Relaxed crystal structures

BeS (P42/mnm), relaxed in HSE06:
{"group": "P4_2/mnm", "cell": {"a": 5.894, "c": 3.45}, "sites": [["Be", "4g", 0.3307, 0.6693, 0], ["S", "4f", 0.3092, 0.3092, 0]]}
